Relaxed structures: Fm-3m Au(111) on Fm-3m TiN(100)

6 cells of Au(111) on 5 of TiN(100), with [10-1] along [011]; the film is strained by +2.9% and −0.9% in the plane and −1.4% along its normal. The learned potential PET-MAD placed the film on the substrate, for up to three pairs of terminations. DFT then relaxed up to 6 Å on each side of the interface, with the rest of the substrate held and the rest of the film rigid, and the same atoms of each slab alone.

The interface (Au30N30Ti30), relaxed in r2SCAN+rVV10:
90
Lattice="2.9929 0 0 0 14.9645 0 0 0 35.84" pbc="T T F"
N 0.001 0 6.533
N 0.001 2.993 6.533
N 0.001 5.985 6.533
N 0.001 8.978 6.533
N 0.001 11.971 6.533
Ti 1.496 1.494 6.715
Ti 1.496 4.487 6.715
Ti 1.496 7.48 6.715
Ti 1.496 10.473 6.715
Ti 1.496 13.466 6.715
N 1.496 1.495 8.696
Ti 2.991 2.991 8.716
N 1.496 4.488 8.696
Ti 2.991 5.984 8.716
N 1.496 7.48 8.696
Ti 2.991 8.977 8.716
N 1.496 10.473 8.696
Ti 2.991 11.969 8.716
N 1.496 13.466 8.696
Ti 2.991 14.962 8.716
N 2.992 -0.001 10.826
Ti 1.494 1.496 10.796
N 2.992 2.992 10.826
Ti 1.494 4.489 10.796
N 2.992 5.984 10.826
Ti 1.494 7.482 10.796
N 2.992 8.977 10.826
Ti 1.494 10.475 10.796
N 2.992 11.97 10.826
Ti 1.494 13.468 10.796
Ti 2.991 0 12.941
N 1.495 1.496 12.898
Ti 2.991 2.993 12.941
N 1.495 4.489 12.903
Ti 2.991 5.985 12.941
N 1.495 7.482 12.897
Ti 2.992 8.979 12.94
N 1.495 10.475 12.897
Ti 2.991 11.971 12.941
N 1.495 13.467 12.902
Ti 1.495 1.497 15.023
Ti 1.495 4.485 15.019
Ti 1.495 7.481 15.023
Ti 1.495 10.475 15.023
Ti 1.495 13.472 15.02
N 2.991 0.001 15.072
N 2.991 2.992 15.073
N 2.991 5.985 15.06
N 2.991 8.979 15.07
N 2.991 11.972 15.059
Ti 2.992 0.012 17.133
N 1.495 1.496 17.08
Ti 2.991 2.983 17.133
N 1.495 4.492 17.114
Ti 2.99 5.986 17.116
N 1.495 7.479 17.08
Ti 2.993 8.977 17.139
N 1.495 10.48 17.082
Ti 2.99 11.972 17.116
N 1.495 13.465 17.11
Au 0.01 1.562 19.827
Au 1.507 4.016 19.803
Au 1.51 9.034 19.816
Au 1.508 14.067 19.801
Au 0.01 6.509 19.872
Au 0.01 11.567 19.878
Au 1.507 2.318 22.223
Au 0.011 4.802 22.206
Au 1.507 7.308 22.234
Au 0.012 9.796 22.206
Au 1.508 12.303 22.233
Au 0.011 14.79 22.196
Au 1.508 0.578 24.532
Au 0.011 3.072 24.532
Au 1.508 5.566 24.532
Au 0.011 8.06 24.532
Au 1.508 10.555 24.532
Au 0.011 13.049 24.532
Au 0.013 1.394 26.866
Au 1.509 3.888 26.866
Au 0.013 6.382 26.866
Au 1.509 8.876 26.866
Au 0.013 11.37 26.866
Au 1.509 13.864 26.866
Au 1.511 2.218 29.254
Au 0.014 4.712 29.254
Au 1.511 7.206 29.254
Au 0.014 9.7 29.254
Au 1.511 12.194 29.254
Au 0.014 14.688 29.254

The strained slab of Fm-3m Au(111) alone (Au30), relaxed in r2SCAN+rVV10:
30
Lattice="2.9929 0 0 0 14.9645 0 0 0 23.04" pbc="T T F"
Au 0.013 1.543 6.843
Au 1.51 4.036 6.845
Au 0.014 6.53 6.846
Au 1.51 9.025 6.846
Au 0.013 11.521 6.845
Au 1.51 14.015 6.843
Au 1.51 2.341 9.199
Au 0.014 4.835 9.199
Au 1.51 7.33 9.2
Au 0.014 9.826 9.199
Au 1.51 12.32 9.199
Au 0.014 14.813 9.199
Au 1.512 0.646 11.525
Au 0.015 3.14 11.525
Au 1.512 5.635 11.525
Au 0.015 8.129 11.525
Au 1.512 10.623 11.525
Au 0.015 13.117 11.525
Au 0.017 1.462 13.859
Au 1.513 3.956 13.859
Au 0.017 6.45 13.859
Au 1.513 8.944 13.859
Au 0.017 11.439 13.859
Au 1.513 13.933 13.859
Au 1.515 2.286 16.246
Au 0.018 4.78 16.246
Au 1.515 7.274 16.246
Au 0.018 9.768 16.246
Au 1.515 12.263 16.246
Au 0.018 14.757 16.246
